Relaxed structures from a DFT study of one Mn atom on free-standing pristine monolayer 1H-WS2

They can include metastable forms and reference structures, such as a clean host or a free molecule. Learned potentials proposed many of the starting structures, and made any amorphous part.

A slab (MnS54W27, net moment 1 μB), relaxed in r2SCAN+rVV10:
82
Lattice="14.2655 8.2362 0 -14.2655 8.2362 0 0 0 17" pbc="T T F"
S -1.576 0.921 6.126
S 1.574 0.922 6.126
S 0 3.649 6.127
S -6.344 3.663 6.08
S -3.177 3.663 6.085
S 3.174 3.663 6.087
S 6.342 3.663 6.081
S -7.933 6.41 6.078
S -4.76 6.407 6.08
S -1.589 6.395 6.09
S 1.586 6.396 6.089
S 4.758 6.407 6.081
S 7.931 6.41 6.079
S -3.172 9.148 6.075
S -0.001 9.143 6.079
S 3.169 9.148 6.075
S -9.519 9.158 6.089
S -6.344 9.153 6.075
S 6.341 9.153 6.075
S 9.517 9.158 6.09
S -4.754 11.898 6.075
S -1.585 11.893 6.08
S 1.583 11.893 6.08
S 4.751 11.898 6.075
S -3.161 14.645 6.09
S -0.001 14.635 6.084
S 3.158 14.646 6.09
W -4.761 4.578 7.647
W 4.758 4.578 7.647
W 7.93 4.578 7.639
W -9.513 7.323 7.648
W -6.347 7.325 7.639
W -3.174 7.324 7.642
W -0.001 7.319 7.648
W 3.172 7.324 7.642
W 6.345 7.325 7.639
W 9.51 7.322 7.648
W -7.922 10.067 7.642
W -4.756 10.066 7.637
W -1.588 10.06 7.639
W 1.585 10.06 7.639
W 4.754 10.067 7.637
W 7.92 10.067 7.642
W -3.173 12.807 7.642
W -0.001 12.807 7.647
W 3.17 12.807 7.642
W 6.333 12.814 7.639
W -0.001 1.83 7.702
W -3.186 1.857 7.66
W 3.186 1.855 7.661
W -1.617 4.574 7.659
W 1.614 4.578 7.661
W -1.569 15.531 7.659
W 1.566 15.532 7.659
S -3.198 3.676 9.231
S 0.001 3.713 9.24
S 3.194 3.675 9.23
S -7.926 6.405 9.203
S -4.764 6.414 9.203
S -1.594 6.417 9.21
S 1.592 6.419 9.211
S 4.762 6.415 9.204
S 7.923 6.405 9.203
S -12.634 9.127 9.241
S 12.632 9.125 9.241
S -9.496 9.151 9.211
S -6.338 9.153 9.202
S -3.174 9.153 9.202
S -0.001 9.152 9.203
S 3.172 9.153 9.202
S 6.336 9.153 9.202
S 9.494 9.152 9.21
S -7.915 11.899 9.204
S -4.756 11.893 9.202
S -1.59 11.885 9.203
S 1.587 11.885 9.203
S 4.754 11.893 9.202
S 7.912 11.899 9.203
S -3.177 14.629 9.209
S -0.001 14.611 9.231
S 3.174 14.63 9.209
Mn 0.002 1.831 10.925

A slab (MnS54W27, net moment 3 μB), relaxed in r2SCAN+rVV10:
82
Lattice="14.2655 8.2362 0 -14.2655 8.2362 0 0 0 17" pbc="T T F"
S -1.58 0.911 5.934
S 1.578 0.911 5.934
S -6.346 3.663 5.925
S -3.176 3.658 5.925
S -0.001 3.656 5.933
S 3.174 3.658 5.926
S 6.344 3.663 5.925
S -11.1 6.408 5.932
S -7.932 6.41 5.927
S -4.758 6.407 5.923
S -1.587 6.399 5.927
S 1.585 6.399 5.928
S 4.756 6.406 5.924
S 7.929 6.409 5.927
S 11.098 6.408 5.933
S -3.171 9.15 5.923
S -0.001 9.146 5.925
S 3.169 9.15 5.923
S -9.511 9.157 5.926
S -6.34 9.152 5.924
S 6.338 9.152 5.923
S 9.509 9.156 5.925
S -4.75 11.899 5.927
S -1.582 11.894 5.925
S 1.579 11.894 5.925
S 4.748 11.899 5.927
S -0.001 14.649 5.934
W -3.174 1.832 7.482
W -0.001 1.827 7.506
W 3.171 1.832 7.483
W -7.93 4.577 7.489
W -4.761 4.578 7.488
W -1.592 4.57 7.493
W 1.59 4.57 7.493
W 4.758 4.578 7.489
W 7.927 4.577 7.489
W -12.684 7.323 7.506
W -9.513 7.329 7.493
W -6.342 7.322 7.488
W -3.172 7.32 7.488
W -0.001 7.317 7.489
W 3.17 7.32 7.488
W 6.339 7.322 7.488
W 9.511 7.329 7.493
W 12.683 7.323 7.506
W -7.922 10.069 7.489
W -4.755 10.066 7.488
W -1.586 10.061 7.488
W 1.584 10.061 7.488
W 4.752 10.066 7.488
W 7.92 10.069 7.488
W -3.163 12.81 7.493
W -0.001 12.809 7.483
W 3.161 12.81 7.492
S -1.566 0.903 9.09
S 1.564 0.903 9.09
S -6.346 3.663 9.052
S -3.179 3.66 9.056
S -0.001 3.669 9.062
S 3.177 3.661 9.056
S 6.344 3.663 9.052
S -11.089 6.401 9.062
S -7.927 6.409 9.052
S -4.758 6.408 9.052
S -1.588 6.404 9.052
S 1.586 6.404 9.052
S 4.755 6.408 9.053
S 7.925 6.409 9.052
S 11.087 6.401 9.062
S -3.172 9.149 9.052
S -0.001 9.146 9.052
S 3.17 9.149 9.053
S -9.508 9.158 9.056
S -6.339 9.151 9.053
S 6.337 9.151 9.052
S 9.505 9.158 9.056
S -4.753 11.896 9.052
S -1.582 11.89 9.056
S 1.58 11.89 9.056
S 4.751 11.896 9.052
S -0.001 14.666 9.09
Mn 0 -0.001 11.077

A slab (MnS54W27, net moment 3 μB), relaxed in r2SCAN+rVV10:
82
Lattice="14.2655 8.2362 0 -14.2655 8.2362 0 0 0 17" pbc="T T F"
S -3.172 3.644 5.924
S 0.005 3.635 5.933
S 3.163 3.635 5.933
S -7.932 6.386 5.927
S -4.761 6.386 5.924
S -1.591 6.381 5.924
S 1.584 6.379 5.932
S 4.759 6.381 5.925
S 7.929 6.386 5.924
S -12.682 9.136 5.934
S -9.515 9.131 5.932
S -6.347 9.133 5.926
S -3.173 9.13 5.922
S -0.002 9.123 5.927
S 3.169 9.123 5.927
S 6.341 9.13 5.923
S 9.514 9.133 5.926
S 12.683 9.131 5.932
S -7.926 11.88 5.925
S -4.755 11.876 5.923
S -1.586 11.873 5.923
S 1.584 11.869 5.924
S 4.754 11.873 5.923
S 7.923 11.876 5.922
S -3.165 14.623 5.927
S 0.003 14.617 5.925
S 3.165 14.617 5.925
W 0.001 1.81 7.505
W 1.584 4.55 7.505
W -4.761 4.556 7.487
W -1.588 4.554 7.481
W 4.756 4.554 7.482
W -9.519 7.297 7.492
W -6.344 7.301 7.488
W -3.176 7.301 7.487
W -0.007 7.293 7.492
W 3.175 7.293 7.492
W 6.343 7.301 7.487
W 9.512 7.301 7.488
W -11.099 10.046 7.505
W -4.757 10.046 7.487
W -1.587 10.043 7.487
W 1.584 10.041 7.488
W 4.755 10.043 7.487
W 7.924 10.046 7.487
W -7.928 10.052 7.492
W 11.096 10.052 7.492
W -6.337 12.792 7.487
W -3.17 12.789 7.487
W -0.001 12.785 7.488
W 3.169 12.785 7.488
W 6.338 12.789 7.487
W -1.578 15.533 7.492
W 1.584 15.532 7.482
S 1.584 0.915 9.088
S -3.175 3.645 9.055
S 0.021 3.626 9.091
S 3.148 3.627 9.089
S -7.929 6.383 9.051
S -4.761 6.386 9.051
S -1.594 6.383 9.055
S 1.584 6.393 9.061
S 4.762 6.383 9.055
S 7.929 6.386 9.051
S -9.504 9.125 9.061
S -6.342 9.132 9.051
S -3.172 9.131 9.052
S -0.003 9.127 9.051
S 3.171 9.127 9.051
S 6.34 9.131 9.052
S 9.51 9.132 9.051
S 12.671 9.125 9.061
S -7.922 11.881 9.055
S -4.754 11.874 9.052
S -1.587 11.872 9.052
S 1.584 11.869 9.051
S 4.755 11.872 9.052
S 7.922 11.874 9.052
S -3.169 14.619 9.051
S 0.003 14.613 9.056
S 3.165 14.613 9.056
Mn 1.587 2.717 11.078

A slab (MnS54W27, net moment 1 μB), relaxed in r2SCAN+rVV10:
82
Lattice="14.2655 8.2362 0 -14.2655 8.2362 0 0 0 17" pbc="T T F"
S 1.58 0.923 6.086
S -3.183 3.655 6.09
S -0.008 3.656 6.089
S 3.164 3.667 6.08
S 6.337 3.67 6.079
S -11.113 6.418 6.089
S -7.938 6.413 6.075
S -4.766 6.408 6.075
S -1.595 6.404 6.078
S 1.575 6.408 6.075
S 4.747 6.413 6.075
S 7.924 6.419 6.09
S 11.096 6.417 6.126
S 12.671 9.145 6.126
S -9.518 9.159 6.081
S -6.348 9.158 6.075
S -3.179 9.153 6.08
S -0.011 9.153 6.08
S 3.157 9.158 6.075
S 6.327 9.159 6.08
S 9.494 9.16 6.084
S -4.756 11.905 6.089
S -1.596 11.896 6.086
S 1.565 11.905 6.089
S 4.738 11.906 6.078
S 7.911 11.903 6.08
S -0.021 14.653 6.127
W 3.164 1.838 7.647
W -7.941 4.585 7.639
W -4.769 4.584 7.642
W -1.595 4.579 7.648
W 1.578 4.584 7.642
W 4.75 4.585 7.639
W 7.917 4.581 7.648
W -9.516 7.327 7.642
W -6.351 7.326 7.637
W -3.181 7.319 7.639
W -0.01 7.319 7.639
W 3.16 7.327 7.636
W 6.326 7.327 7.642
W -7.929 10.074 7.639
W -4.767 10.067 7.642
W -1.595 10.067 7.647
W 1.576 10.068 7.642
W 4.739 10.074 7.639
W 7.911 10.074 7.646
W 3.158 12.818 7.648
W 0.02 1.837 7.66
W 12.67 7.326 7.702
W -12.675 7.352 7.66
W 9.486 7.354 7.659
W 11.054 10.07 7.659
W -3.166 12.79 7.66
W -0.025 12.79 7.66
S 1.601 0.935 9.23
S -1.594 0.974 9.24
S -6.359 3.674 9.203
S -3.189 3.677 9.209
S -0.002 3.679 9.21
S 3.168 3.675 9.203
S 6.329 3.666 9.203
S -11.091 6.412 9.21
S -7.933 6.413 9.202
S -4.768 6.413 9.201
S -1.595 6.412 9.203
S 1.578 6.413 9.201
S 4.742 6.413 9.201
S 7.901 6.413 9.209
S 11.04 6.383 9.241
S -3.184 9.145 9.203
S -0.007 9.145 9.203
S -9.509 9.159 9.204
S -6.35 9.153 9.201
S 3.16 9.153 9.201
S 6.318 9.159 9.203
S 9.474 9.172 9.231
S -4.773 11.888 9.21
S -1.595 11.872 9.23
S 1.582 11.888 9.21
S 4.746 11.901 9.203
S 0.036 14.621 9.24
Mn 12.672 7.327 10.925

A slab (MnS54W27, net moment 1 μB), relaxed in r2SCAN+rVV10:
82
Lattice="14.2655 8.2362 0 -14.2655 8.2362 0 0 0 17" pbc="T T F"
S 3.174 3.663 6.731
S 6.356 3.674 6.746
S -7.93 6.405 6.722
S -4.753 6.384 6.746
S -1.59 6.384 6.746
S 1.588 6.405 6.722
S 4.775 6.414 6.746
S -6.339 9.148 6.722
S -3.171 9.145 6.73
S -0.003 9.148 6.722
S -9.51 9.155 6.722
S 3.168 9.155 6.722
S 1.567 11.91 6.746
S 4.749 11.9 6.731
S 3.149 14.65 6.746
S 1.57 0.912 6.773
S -3.171 3.636 6.809
S -0.011 3.65 6.774
S 7.945 6.418 6.81
S 6.354 9.148 6.774
S -4.752 11.911 6.773
S -1.59 11.911 6.773
S 7.934 11.886 6.774
S -0.022 14.654 6.809
S 11.094 6.442 6.976
S 9.541 9.133 6.977
S 12.648 9.133 6.976
W -7.939 4.589 8.3
W -4.758 4.585 8.346
W -1.584 4.585 8.346
W 1.597 4.589 8.3
W 4.755 4.576 8.301
W -12.672 7.318 8.345
W -9.509 7.325 8.289
W -6.346 7.321 8.289
W -3.171 7.32 8.301
W 0.004 7.321 8.289
W 3.167 7.325 8.289
W 6.33 7.318 8.346
W -4.762 10.048 8.3
W -1.581 10.048 8.3
W -11.078 10.071 8.3
W -7.924 10.062 8.289
W 1.581 10.062 8.289
W 4.736 10.071 8.3
W -6.348 12.805 8.346
W 0.006 12.805 8.345
W 3.168 12.812 8.301
W 0.05 1.86 8.371
W 7.873 10.096 8.371
W -3.171 12.752 8.37
W -3.171 1.901 8.53
W 9.449 7.285 8.53
W -1.526 15.523 8.53
S -6.387 3.719 9.9
S 0.045 3.719 9.9
S 3.178 3.666 9.862
S -11.065 6.399 9.873
S -7.933 6.42 9.856
S -4.766 6.436 9.873
S -1.576 6.437 9.873
S 1.59 6.42 9.856
S 4.723 6.399 9.873
S -9.496 9.15 9.856
S -6.35 9.139 9.856
S -3.171 9.141 9.862
S 0.008 9.139 9.856
S 3.154 9.15 9.856
S -12.608 9.162 9.9
S 6.266 9.162 9.901
S -4.784 11.828 9.9
S -1.558 11.828 9.9
S -7.948 11.873 9.873
S 1.605 11.873 9.873
S 4.745 11.902 9.862
S -3.171 3.766 9.979
S 7.833 6.353 9.979
S 0.089 14.59 9.978
S -1.338 1.06 10.159
S 9.261 9.295 10.158
S -3.172 14.353 10.159
Mn 11.095 8.234 10.278

A slab (MnS54W27, net moment 1 μB), relaxed in r2SCAN+rVV10:
82
Lattice="14.2655 8.2362 0 -14.2655 8.2362 0 0 0 17" pbc="T T F"
Mn 12.688 7.325 6.074
S 1.62 0.936 7.77
S -1.579 0.973 7.76
S -6.34 3.675 7.797
S -3.17 3.679 7.79
S 0.016 3.677 7.791
S 3.186 3.675 7.797
S 6.348 3.665 7.797
S -11.073 6.413 7.791
S -7.914 6.413 7.799
S -4.75 6.413 7.799
S -1.577 6.412 7.797
S 1.596 6.413 7.799
S 4.76 6.413 7.799
S 7.919 6.412 7.79
S 11.058 6.385 7.76
S -3.166 9.145 7.797
S 0.012 9.145 7.797
S -9.491 9.159 7.797
S -6.332 9.153 7.799
S 3.178 9.153 7.799
S 6.337 9.159 7.797
S 9.493 9.172 7.77
S -4.754 11.889 7.79
S -1.577 11.872 7.77
S 1.601 11.888 7.79
S 4.764 11.902 7.797
S 0.054 14.619 7.759
W 0.039 1.834 9.341
W 12.689 7.327 9.299
W -12.658 7.354 9.341
W 9.503 7.352 9.341
W 11.073 10.073 9.34
W -3.148 12.791 9.34
W -0.006 12.79 9.34
W 3.182 1.838 9.354
W -7.922 4.585 9.362
W -4.75 4.584 9.358
W -1.577 4.579 9.352
W 1.596 4.584 9.359
W 4.769 4.585 9.362
W 7.935 4.582 9.352
W -9.498 7.328 9.359
W -6.332 7.327 9.364
W -3.163 7.32 9.361
W 0.009 7.32 9.361
W 3.178 7.326 9.364
W 6.344 7.327 9.358
W -7.911 10.074 9.362
W -4.748 10.068 9.358
W -1.577 10.067 9.353
W 1.594 10.068 9.358
W 4.757 10.075 9.361
W 7.929 10.074 9.354
W 3.177 12.818 9.352
S 1.599 0.924 10.916
S -6.336 3.667 10.92
S -3.164 3.656 10.911
S 0.01 3.655 10.911
S 3.182 3.667 10.92
S 6.355 3.67 10.922
S -11.096 6.419 10.911
S -7.919 6.413 10.925
S -4.747 6.409 10.925
S -1.577 6.404 10.922
S 1.594 6.408 10.925
S 4.766 6.413 10.926
S 7.941 6.418 10.911
S 11.114 6.417 10.874
S 12.688 9.145 10.874
S -9.499 9.159 10.92
S -6.329 9.158 10.925
S -3.161 9.153 10.92
S 0.007 9.153 10.92
S 3.176 9.158 10.925
S 6.346 9.159 10.92
S 9.514 9.16 10.915
S -4.737 11.905 10.911
S -1.577 11.896 10.914
S 1.583 11.905 10.911
S 4.757 11.906 10.922
S -0.002 14.653 10.874

A slab (MnS54W27, net moment 1 μB), relaxed in r2SCAN+rVV10:
82
Lattice="14.2655 8.2362 0 -14.2655 8.2362 0 0 0 17" pbc="T T F"
S -3.175 3.666 6.029
S -0.001 3.659 6.037
S 3.175 3.66 6.033
S 6.345 3.664 6.032
S -11.097 6.407 6.037
S -7.93 6.409 6.032
S -4.76 6.407 6.027
S -1.587 6.401 6.03
S 1.585 6.401 6.032
S 4.757 6.406 6.029
S 7.929 6.409 6.034
S 11.097 6.408 6.04
S -0.002 9.148 6.028
S 3.169 9.147 6.027
S -9.508 9.157 6.033
S -6.34 9.153 6.029
S -3.17 9.15 6.028
S 6.339 9.153 6.028
S 9.505 9.154 6.033
S -4.752 11.899 6.034
S -1.586 11.892 6.033
S 1.587 11.891 6.029
S 4.749 11.898 6.03
S 7.92 11.898 6.028
S 1.588 0.917 6.058
S 12.675 9.149 6.054
S -0.005 14.639 6.054
W -3.191 1.847 7.593
W -0.006 1.846 7.605
W 3.191 1.843 7.6
W -4.76 4.579 7.591
W -1.589 4.575 7.595
W 1.589 4.573 7.597
W 4.759 4.58 7.594
W 7.928 4.578 7.594
W -9.511 7.326 7.597
W -6.342 7.323 7.59
W -3.172 7.32 7.589
W -0.003 7.319 7.59
W 3.171 7.319 7.59
W 6.339 7.323 7.591
W 9.512 7.322 7.6
W 12.664 7.312 7.611
W -7.92 10.069 7.594
W -4.754 10.065 7.591
W -1.587 10.06 7.591
W 1.584 10.061 7.591
W 4.753 10.066 7.589
W 7.919 10.069 7.591
W -3.169 12.813 7.6
W 0.004 12.786 7.592
W 3.167 12.81 7.595
W 6.337 12.811 7.59
W 1.595 15.545 7.605
S -1.601 0.926 9.17
S 1.596 0.922 9.163
S -6.346 3.663 9.152
S -3.182 3.675 9.157
S -0.001 3.677 9.164
S 3.18 3.672 9.161
S 6.346 3.664 9.155
S -11.082 6.398 9.164
S -7.923 6.406 9.152
S -4.76 6.409 9.151
S -1.589 6.407 9.152
S 1.586 6.409 9.152
S 4.756 6.411 9.153
S 7.921 6.407 9.155
S 11.082 6.399 9.171
S -3.171 9.147 9.152
S -0.001 9.146 9.152
S 3.17 9.147 9.151
S -9.496 9.155 9.161
S -6.336 9.151 9.153
S 6.336 9.153 9.152
S 9.496 9.159 9.156
S -4.756 11.894 9.155
S -1.587 11.881 9.156
S 1.591 11.88 9.157
S 4.753 11.894 9.152
S 0.001 14.624 9.17
Mn 14.239 8.222 10.973

A slab (MnS54W27, net moment 3 μB), relaxed in r2SCAN+rVV10:
82
Lattice="14.2655 8.2362 0 -14.2655 8.2362 0 0 0 17" pbc="T T F"
S 1.584 0.921 6.084
S -3.178 3.653 6.088
S -0.004 3.653 6.088
S 3.168 3.664 6.079
S 6.341 3.667 6.078
S -11.109 6.416 6.088
S -7.933 6.41 6.074
S -4.761 6.406 6.074
S -1.591 6.401 6.078
S 1.58 6.406 6.074
S 4.751 6.41 6.074
S 7.927 6.416 6.088
S 11.1 6.415 6.126
S 12.675 9.142 6.126
S -9.513 9.157 6.079
S -6.343 9.155 6.074
S -3.175 9.15 6.079
S -0.007 9.15 6.079
S 3.162 9.155 6.074
S 6.331 9.157 6.079
S 9.499 9.157 6.084
S -4.751 11.903 6.088
S -1.591 11.893 6.085
S 1.569 11.903 6.088
S 4.743 11.903 6.077
S 7.916 11.9 6.079
S -0.016 14.651 6.126
W 3.169 1.835 7.646
W -7.937 4.582 7.638
W -4.764 4.582 7.641
W -1.591 4.577 7.647
W 1.582 4.581 7.641
W 4.755 4.582 7.638
W 7.921 4.579 7.647
W -9.512 7.325 7.641
W -6.346 7.324 7.636
W -3.177 7.317 7.638
W -0.005 7.317 7.638
W 3.164 7.324 7.636
W 6.33 7.325 7.641
W -7.925 10.072 7.638
W -4.762 10.065 7.641
W -1.591 10.064 7.646
W 1.58 10.065 7.641
W 4.743 10.072 7.638
W 7.915 10.072 7.646
W 3.163 12.815 7.647
W 0.025 1.833 7.659
W 12.675 7.324 7.701
W -12.671 7.35 7.659
W 9.489 7.351 7.659
W 11.058 10.069 7.659
W -3.161 12.788 7.659
W -0.021 12.788 7.659
S 1.605 0.933 9.229
S -1.591 0.971 9.24
S -6.354 3.672 9.202
S -3.184 3.675 9.209
S 0.003 3.675 9.209
S 3.172 3.672 9.202
S 6.334 3.663 9.202
S -11.086 6.41 9.209
S -7.928 6.41 9.201
S -4.764 6.41 9.201
S -1.591 6.409 9.202
S 1.582 6.41 9.201
S 4.746 6.41 9.201
S 7.905 6.41 9.209
S 11.043 6.382 9.24
S -3.18 9.142 9.202
S -0.002 9.143 9.203
S -9.504 9.157 9.203
S -6.346 9.15 9.201
S 3.164 9.15 9.201
S 6.323 9.157 9.202
S 9.478 9.169 9.23
S -4.768 11.886 9.209
S -1.591 11.869 9.229
S 1.586 11.886 9.209
S 4.75 11.899 9.202
S 0.041 14.618 9.239
Mn 12.672 7.327 10.926

A slab (MnS54W27, net moment 3 μB), relaxed in r2SCAN+rVV10:
82
Lattice="14.2655 8.2362 0 -14.2655 8.2362 0 0 0 17" pbc="T T F"
S -3.162 3.65 5.933
S 0.013 3.653 5.925
S 3.183 3.658 5.925
S -11.092 6.404 5.927
S -7.918 6.401 5.923
S -4.747 6.394 5.927
S -1.576 6.394 5.927
S 1.595 6.401 5.923
S 4.769 6.404 5.927
S 7.938 6.403 5.933
S -9.501 9.147 5.923
S -6.331 9.144 5.923
S -3.162 9.14 5.925
S 0.008 9.144 5.923
S 3.177 9.147 5.923
S 9.525 9.142 5.933
S 12.683 9.142 5.934
S -12.671 9.151 5.925
S 6.348 9.151 5.925
S -7.911 11.894 5.927
S -4.742 11.888 5.925
S -1.581 11.888 5.925
S 1.588 11.894 5.927
S 4.759 11.894 5.924
S 7.929 11.889 5.925
S -3.162 14.644 5.934
S 0.004 14.639 5.933
W 0.012 1.826 7.482
W -7.921 4.572 7.488
W -4.753 4.565 7.492
W -1.571 4.564 7.492
W 1.598 4.573 7.488
W 4.767 4.572 7.489
W -12.674 7.323 7.492
W -9.502 7.317 7.488
W -6.333 7.314 7.488
W -3.162 7.312 7.489
W 0.01 7.314 7.488
W 3.179 7.317 7.488
W 6.351 7.323 7.492
W 9.522 7.318 7.506
W -11.083 10.063 7.488
W -7.915 10.06 7.488
W -4.747 10.056 7.488
W -1.577 10.056 7.488
W 1.592 10.06 7.488
W 4.759 10.064 7.488
W 7.932 10.062 7.482
W 11.103 10.057 7.506
W -6.324 12.804 7.492
W -3.161 12.803 7.482
W 0.001 12.804 7.492
W 3.176 12.808 7.488
W -1.58 15.553 7.506
S -3.162 3.664 9.061
S 0.016 3.655 9.056
S 3.183 3.658 9.052
S -11.087 6.403 9.051
S -7.918 6.402 9.052
S -4.749 6.398 9.051
S -1.575 6.398 9.051
S 1.595 6.402 9.052
S 4.764 6.403 9.052
S 7.926 6.396 9.062
S 11.104 6.423 9.089
S -9.499 9.146 9.052
S -6.333 9.144 9.052
S -3.162 9.14 9.052
S 0.01 9.144 9.052
S 3.176 9.146 9.052
S 9.541 9.133 9.091
S 12.67 9.135 9.089
S -12.668 9.152 9.056
S 6.345 9.153 9.055
S -7.914 11.89 9.051
S -4.743 11.884 9.056
S -1.58 11.884 9.056
S 1.591 11.89 9.051
S 4.759 11.894 9.051
S 7.926 11.891 9.056
S 0.016 14.632 9.061
Mn 11.109 8.229 11.077
